Relaxed structures from a DFT study of N on C's site at the 30° Shockley partial in C (Fd-3m)

They can include metastable forms and reference structures, such as a clean host or a free molecule. Learned potentials proposed many of the starting structures, and made any amorphous part.

The defect in the perfect supercell (C575N, charge -1), relaxed in r2SCAN:
576
Lattice="13.0796 -12.3316 0 13.0796 12.3316 0 0 0 10.0687" pbc="T T T"
C 13.076 -12.33 0.001
C 13.08 -10.787 0
C 14.532 -10.277 0
C 10.175 -8.727 0.001
C 14.534 -8.735 0
C 11.629 -8.216 0
C 15.987 -8.225 0
C 7.266 -6.675 0
C 11.63 -6.677 0
C 15.99 -6.682 0
C 8.72 -6.163 0
C 13.084 -6.164 0
C 8.721 -4.624 0
C 13.086 -4.624 0
C 5.811 -4.11 0
C 10.176 -4.111 0
C 14.541 -4.111 -0.001
C 5.811 -2.571 0
C 10.176 -2.571 0
C 14.54 -2.569 0
C 2.901 -2.057 0
C 7.266 -2.058 0
C 11.63 -2.058 0
C 2.902 -0.516 0
C 7.266 -0.519 0
C 11.629 -0.518 0
C 15.991 -0.513 0
C 20.334 -0.476 0.021
C 4.356 -0.005 0
C 8.72 -0.007 0
C 13.083 -0.003 0
C 17.442 0.004 -0.001
C 21.801 0.021 0.003
C 4.357 1.535 0
C 8.72 1.532 0.001
C 13.081 1.538 0
C 17.44 1.547 0.001
C 21.801 1.554 0.003
C 5.811 2.045 0.001
C 10.175 2.045 0.001
C 14.534 2.054 0
C 18.891 2.067 0.002
C 23.255 2.067 0.001
C 5.811 3.582 0.001
C 10.175 3.582 0.002
C 14.532 3.596 0
C 18.89 3.605 0.001
C 7.265 4.091 0.003
C 11.626 4.103 0.001
C 15.984 4.112 0
C 20.345 4.117 0
C 7.264 5.622 0.005
C 11.624 5.645 0
C 15.983 5.654 0
C 8.73 6.117 0.018
C 13.075 6.164 0
C 17.436 6.169 0
C 17.435 7.709 0
C 14.526 8.221 0
C 14.526 9.762 -0.001
C 21.066 -4.112 1.231
C 21.07 -2.563 1.238
C 12.353 -10.273 1.259
C 12.355 -8.732 1.259
C 16.713 -8.739 1.259
C 9.447 -8.215 1.259
C 13.808 -8.22 1.259
C 9.448 -6.676 1.259
C 13.81 -6.679 1.259
C 18.168 -6.686 1.259
C 6.538 -6.162 1.259
C 10.902 -6.163 1.259
C 15.264 -6.166 1.258
C 6.538 -4.623 1.259
C 10.903 -4.624 1.258
C 15.269 -4.625 1.256
C 19.625 -4.629 1.254
C 7.993 -4.11 1.259
C 12.358 -4.111 1.258
C 16.727 -4.111 1.254
C 3.629 -2.57 1.258
C 7.993 -2.571 1.259
C 12.358 -2.571 1.258
C 16.724 -2.567 1.256
C 5.083 -2.057 1.259
C 9.448 -2.058 1.259
C 13.812 -2.057 1.258
C 18.177 -2.053 1.252
C 22.519 -2.053 1.251
C 0.723 -0.514 1.258
C 5.084 -0.518 1.259
C 9.448 -0.519 1.259
C 13.81 -0.516 1.258
C 18.17 -0.505 1.259
C 22.524 -0.505 1.258
C 2.176 -0.002 1.259
C 6.538 -0.006 1.259
C 10.902 -0.006 1.259
C 15.263 0 1.258
C 19.615 0.032 1.268
C 23.976 0.004 1.258
C 2.178 1.54 1.259
C 6.539 1.533 1.259
C 10.902 1.533 1.259
C 15.261 1.542 1.259
C 23.979 1.547 1.259
C 19.614 1.561 1.268
C 7.993 2.044 1.26
C 3.632 2.051 1.259
C 12.354 2.051 1.259
C 16.713 2.059 1.259
C 21.072 2.067 1.261
C 7.994 3.582 1.261
C 12.353 3.592 1.259
C 16.711 3.6 1.259
C 21.072 3.605 1.26
C 5.086 4.103 1.259
C 9.45 4.09 1.266
C 13.805 4.109 1.259
C 18.164 4.117 1.259
C 9.45 5.622 1.268
C 13.803 5.651 1.258
C 18.163 5.656 1.259
C 6.541 6.154 1.259
C 10.895 6.157 1.258
C 15.255 6.167 1.258
C 10.882 7.704 1.25
C 15.253 7.708 1.258
C 12.34 8.22 1.253
C 16.708 8.222 1.258
C 12.342 9.764 1.255
C 13.799 10.276 1.258
C 13.078 -10.789 2.517
C 14.532 -10.277 2.517
C 10.174 -8.73 2.517
C 14.534 -8.735 2.517
C 11.628 -8.218 2.517
C 15.987 -8.223 2.517
C 7.266 -6.675 2.518
C 11.629 -6.678 2.517
C 15.99 -6.681 2.517
C 8.72 -6.162 2.517
C 13.083 -6.165 2.517
C 17.443 -6.169 2.517
C 8.721 -4.623 2.517
C 13.085 -4.625 2.517
C 17.447 -4.625 2.516
C 5.81 -4.11 2.517
C 10.176 -4.111 2.517
C 14.541 -4.111 2.516
C 18.899 -4.111 2.514
C 5.811 -2.57 2.517
C 10.176 -2.571 2.517
C 14.54 -2.57 2.517
C 18.898 -2.566 2.514
C 23.245 -2.567 2.513
C 2.901 -2.056 2.517
C 7.266 -2.058 2.517
C 11.63 -2.058 2.517
C 15.993 -2.056 2.516
C 20.349 -2.053 2.51
C 2.903 -0.516 2.517
C 7.266 -0.519 2.517
C 11.63 -0.519 2.517
C 15.99 -0.513 2.517
C 20.345 -0.504 2.516
C 24.702 -0.512 2.517
C 4.357 -0.003 2.517
C 8.72 -0.007 2.518
C 13.083 -0.003 2.517
C 17.442 0.003 2.517
C 21.799 0.005 2.516
C 26.156 0 2.517
C 4.359 1.537 2.517
C 8.721 1.532 2.518
C 13.081 1.538 2.517
C 17.439 1.547 2.518
C 21.799 1.548 2.518
C 5.812 2.049 2.518
C 10.175 2.045 2.519
C 14.534 2.055 2.517
C 18.89 2.07 2.521
C 23.252 2.06 2.517
C 5.813 3.59 2.518
C 10.175 3.583 2.52
C 14.532 3.597 2.517
C 18.889 3.607 2.52
C 7.267 4.101 2.518
C 11.626 4.105 2.518
C 15.984 4.113 2.517
C 20.345 4.118 2.518
C 7.267 5.644 2.517
C 11.623 5.649 2.517
C 15.982 5.654 2.517
C 8.72 6.156 2.516
C 13.075 6.165 2.517
C 17.436 6.17 2.517
C 8.717 7.703 2.505
C 13.069 7.707 2.515
C 17.435 7.709 2.517
C 10.165 8.22 2.512
C 14.525 8.221 2.516
C 14.526 9.762 2.517
C 11.619 10.277 2.516
C 12.352 -10.275 3.776
C 12.354 -8.733 3.776
C 16.713 -8.738 3.776
C 9.447 -8.216 3.776
C 13.808 -8.221 3.776
C 9.447 -6.676 3.776
C 13.81 -6.679 3.776
C 18.169 -6.683 3.776
C 6.538 -6.161 3.776
C 10.902 -6.164 3.776
C 15.264 -6.167 3.776
C 6.538 -4.623 3.776
C 10.903 -4.624 3.776
C 15.266 -4.625 3.776
C 19.622 -4.626 3.776
C 7.993 -4.11 3.776
C 12.358 -4.111 3.776
C 16.72 -4.111 3.776
C 21.071 -4.111 3.776
C 3.628 -2.57 3.776
C 7.993 -2.571 3.776
C 12.358 -2.571 3.776
C 16.72 -2.569 3.776
C 21.071 -2.566 3.776
C 5.083 -2.057 3.776
C 9.448 -2.059 3.776
C 13.812 -2.057 3.776
C 18.172 -2.054 3.776
C 22.523 -2.054 3.776
C 0.723 -0.514 3.776
C 5.084 -0.517 3.776
C 9.448 -0.52 3.776
C 13.81 -0.516 3.776
C 18.169 -0.51 3.776
C 22.523 -0.51 3.776
C 2.177 -0.001 3.776
C 6.539 -0.005 3.776
C 10.903 -0.007 3.776
C 15.262 -0.001 3.776
C 19.622 0.006 3.776
C 23.977 0.002 3.776
C 2.179 1.54 3.776
C 6.539 1.535 3.776
C 10.902 1.532 3.776
C 15.26 1.542 3.776
C 23.978 1.545 3.776
C 19.618 1.551 3.776
C 7.994 2.047 3.776
C 3.632 2.052 3.776
C 12.354 2.05 3.776
C 16.712 2.059 3.776
C 21.072 2.063 3.776
C 7.993 3.588 3.776
C 12.353 3.593 3.776
C 16.711 3.601 3.776
C 21.072 3.603 3.776
C 5.087 4.106 3.776
C 9.447 4.101 3.776
C 13.805 4.11 3.776
C 18.163 4.121 3.776
C 9.444 5.646 3.776
C 13.803 5.652 3.776
C 18.162 5.658 3.776
C 6.542 6.161 3.776
C 10.896 6.163 3.776
C 15.255 6.167 3.776
C 10.892 7.706 3.776
C 15.252 7.708 3.776
C 12.344 8.221 3.776
C 16.707 8.222 3.776
C 12.346 9.763 3.776
C 13.8 10.276 3.776
C 13.078 -10.789 5.034
C 14.532 -10.277 5.034
C 10.174 -8.73 5.034
C 14.534 -8.735 5.034
C 11.628 -8.218 5.034
C 15.987 -8.223 5.034
C 7.266 -6.675 5.034
C 11.629 -6.678 5.034
C 15.99 -6.681 5.034
C 8.72 -6.162 5.034
C 13.083 -6.165 5.034
C 17.443 -6.169 5.035
C 8.721 -4.623 5.034
C 13.085 -4.625 5.035
C 17.447 -4.625 5.036
C 5.81 -4.11 5.034
C 10.176 -4.111 5.034
C 14.541 -4.111 5.035
C 18.899 -4.111 5.037
C 5.811 -2.57 5.034
C 10.176 -2.571 5.034
C 14.54 -2.57 5.035
C 18.898 -2.566 5.038
C 23.245 -2.567 5.038
C 2.901 -2.056 5.034
C 7.266 -2.058 5.034
C 11.63 -2.058 5.034
C 15.993 -2.056 5.035
C 20.349 -2.052 5.042
C 2.903 -0.516 5.034
C 7.266 -0.519 5.034
C 11.63 -0.519 5.034
C 15.99 -0.513 5.034
C 20.345 -0.504 5.035
C 24.702 -0.512 5.035
C 4.357 -0.003 5.034
C 8.72 -0.007 5.034
C 13.082 -0.003 5.034
C 17.442 0.003 5.034
C 21.799 0.005 5.035
C 26.156 0 5.034
C 4.359 1.537 5.034
C 8.721 1.532 5.033
C 13.081 1.538 5.034
C 17.439 1.547 5.033
C 21.799 1.548 5.034
C 5.812 2.049 5.034
C 10.175 2.045 5.032
C 14.534 2.055 5.034
C 18.89 2.07 5.031
C 23.252 2.06 5.034
C 5.813 3.59 5.034
C 10.175 3.583 5.031
C 14.532 3.597 5.034
C 18.889 3.607 5.031
C 7.267 4.101 5.033
C 11.626 4.105 5.034
C 15.984 4.113 5.034
C 20.345 4.118 5.033
C 7.267 5.644 5.034
C 11.623 5.649 5.034
C 15.982 5.654 5.034
C 8.72 6.156 5.035
C 13.075 6.165 5.034
C 17.436 6.17 5.034
C 8.717 7.703 5.046
C 13.069 7.707 5.036
C 17.435 7.709 5.034
C 10.165 8.22 5.039
C 14.525 8.221 5.035
C 14.526 9.762 5.035
C 11.619 10.277 5.036
C 12.353 -10.273 6.293
C 12.355 -8.732 6.293
C 16.713 -8.739 6.292
C 9.447 -8.215 6.292
C 13.808 -8.22 6.293
C 9.448 -6.676 6.292
C 13.81 -6.679 6.293
C 18.168 -6.686 6.293
C 6.538 -6.162 6.293
C 10.902 -6.163 6.293
C 15.264 -6.166 6.293
C 6.538 -4.623 6.293
C 10.903 -4.624 6.293
C 15.269 -4.625 6.295
C 19.625 -4.629 6.298
C 7.993 -4.11 6.293
C 12.358 -4.111 6.293
C 16.727 -4.111 6.297
C 21.066 -4.112 6.32
C 3.629 -2.57 6.293
C 7.993 -2.571 6.293
C 12.358 -2.571 6.293
C 16.724 -2.568 6.295
C 21.07 -2.563 6.313
C 5.083 -2.057 6.293
C 9.448 -2.059 6.293
C 13.812 -2.057 6.293
C 18.177 -2.053 6.299
C 22.519 -2.053 6.3
C 0.723 -0.514 6.293
C 5.084 -0.518 6.293
C 9.448 -0.519 6.293
C 13.81 -0.516 6.293
C 18.17 -0.505 6.292
C 22.524 -0.505 6.293
C 2.176 -0.002 6.293
C 6.538 -0.006 6.292
C 10.902 -0.006 6.292
C 15.263 0 6.293
C 19.615 0.032 6.283
C 23.976 0.004 6.293
C 2.178 1.54 6.293
C 6.539 1.533 6.292
C 10.902 1.533 6.292
C 15.261 1.542 6.293
C 23.979 1.547 6.293
C 19.614 1.561 6.284
C 7.993 2.044 6.291
C 3.632 2.051 6.292
C 12.354 2.051 6.292
C 16.713 2.059 6.292
C 21.072 2.067 6.29
C 7.994 3.582 6.29
C 12.353 3.592 6.292
C 16.711 3.6 6.292
C 21.072 3.605 6.291
C 5.086 4.103 6.292
C 9.45 4.09 6.286
C 13.805 4.109 6.293
C 18.164 4.117 6.292
C 9.45 5.622 6.284
C 13.803 5.651 6.293
C 18.163 5.656 6.293
C 6.541 6.154 6.293
C 10.895 6.157 6.293
C 15.255 6.167 6.293
C 10.882 7.704 6.301
C 15.253 7.708 6.293
C 12.34 8.22 6.298
C 16.708 8.222 6.293
C 12.343 9.764 6.297
C 13.799 10.276 6.294
C 20.334 -0.475 7.53
C 21.801 0.021 7.548
C 21.801 1.554 7.548
C 18.891 2.067 7.55
C 10.175 3.582 7.55
C 7.265 4.091 7.548
C 7.264 5.622 7.546
C 8.73 6.117 7.533
C 13.076 -12.33 7.551
C 13.08 -10.787 7.551
C 14.532 -10.277 7.551
C 10.175 -8.727 7.551
C 14.534 -8.735 7.551
C 11.629 -8.216 7.551
C 15.987 -8.225 7.551
C 7.266 -6.675 7.551
C 11.63 -6.677 7.551
C 15.99 -6.682 7.551
C 8.72 -6.163 7.551
C 13.084 -6.164 7.551
C 17.444 -6.174 7.553
C 8.721 -4.624 7.551
C 13.086 -4.624 7.552
C 17.459 -4.628 7.559
C 5.811 -4.11 7.551
C 10.176 -4.111 7.551
C 14.541 -4.111 7.552
C 18.925 -4.112 7.56
C 5.811 -2.571 7.551
C 10.176 -2.571 7.551
C 14.54 -2.569 7.552
C 18.915 -2.563 7.56
C 23.232 -2.563 7.564
C 2.901 -2.057 7.551
C 7.266 -2.058 7.551
C 11.63 -2.058 7.551
C 15.994 -2.055 7.552
C 20.359 -2.004 7.572
C 2.902 -0.516 7.551
C 7.266 -0.519 7.551
C 11.629 -0.518 7.551
C 15.991 -0.513 7.551
C 24.703 -0.506 7.553
C 4.356 -0.005 7.551
C 8.72 -0.007 7.551
C 13.083 -0.003 7.551
C 17.442 0.004 7.552
C 4.357 1.535 7.551
C 8.72 1.532 7.551
C 13.081 1.538 7.551
C 17.44 1.547 7.551
C 5.811 2.045 7.551
C 10.175 2.045 7.55
C 14.534 2.054 7.551
C 23.255 2.067 7.551
C 5.811 3.582 7.55
C 14.532 3.596 7.551
C 18.89 3.604 7.551
C 11.626 4.103 7.551
C 15.984 4.112 7.551
C 20.345 4.117 7.551
C 11.624 5.645 7.551
C 15.983 5.654 7.551
C 13.075 6.164 7.551
C 17.436 6.169 7.551
C 8.704 7.638 7.577
C 13.071 7.706 7.553
C 17.435 7.709 7.551
C 10.148 8.219 7.572
C 14.526 8.221 7.552
C 14.526 9.762 7.552
C 11.612 10.278 7.554
C 12.357 -10.264 8.81
C 12.358 -8.727 8.81
C 16.71 -8.746 8.81
C 9.448 -8.215 8.81
C 13.81 -8.217 8.81
C 9.448 -6.676 8.81
C 13.812 -6.678 8.81
C 18.158 -6.709 8.81
C 6.538 -6.162 8.81
C 10.902 -6.163 8.81
C 15.265 -6.166 8.81
C 19.652 -4.693 8.81
C 6.538 -4.623 8.81
C 10.903 -4.624 8.81
C 15.27 -4.625 8.81
N 21.073 -4.459 8.81
C 7.993 -4.11 8.81
C 12.358 -4.111 8.81
C 16.726 -4.111 8.81
C 3.629 -2.57 8.81
C 7.993 -2.571 8.81
C 12.358 -2.571 8.81
C 16.724 -2.567 8.81
C 21.072 -2.277 8.81
C 5.083 -2.058 8.81
C 9.448 -2.058 8.81
C 13.812 -2.057 8.81
C 18.179 -2.053 8.81
C 22.5 -2.005 8.81
C 0.722 -0.514 8.81
C 5.084 -0.518 8.81
C 9.448 -0.519 8.81
C 13.81 -0.515 8.81
C 18.169 -0.505 8.81
C 22.549 -0.476 8.81
C 2.175 -0.003 8.81
C 6.538 -0.006 8.81
C 10.902 -0.006 8.81
C 15.263 0 8.81
C 19.616 0.021 8.81
C 23.989 0.031 8.81
C 2.177 1.538 8.81
C 6.538 1.533 8.81
C 10.902 1.533 8.81
C 15.261 1.542 8.81
C 19.616 1.555 8.81
C 23.989 1.56 8.81
C 3.629 2.048 8.81
C 7.993 2.044 8.81
C 12.354 2.05 8.81
C 16.713 2.059 8.81
C 21.073 2.065 8.81
C 7.993 3.581 8.81
C 12.353 3.592 8.81
C 16.711 3.6 8.81
C 21.073 3.604 8.81
C 5.079 4.091 8.81
C 9.45 4.091 8.81
C 13.805 4.109 8.81
C 18.164 4.117 8.81
C 9.451 5.622 8.81
C 13.803 5.651 8.81
C 18.163 5.656 8.81
C 6.52 6.118 8.81
C 10.897 6.154 8.81
C 15.255 6.166 8.81
C 10.889 7.703 8.81
C 15.253 7.707 8.81
C 12.343 8.22 8.81
C 16.708 8.222 8.81
C 12.342 9.764 8.81
C 13.798 10.276 8.81
C 20.359 -2.004 10.048
C 8.704 7.638 10.043
C 10.148 8.219 10.048
C 17.444 -6.174 10.067
C 17.459 -4.628 10.061
C 18.925 -4.112 10.06
C 18.915 -2.563 10.06
C 23.232 -2.563 10.056
C 15.994 -2.055 10.068
C 24.703 -0.506 10.067
C 13.071 7.706 10.067
C 11.612 10.278 10.066
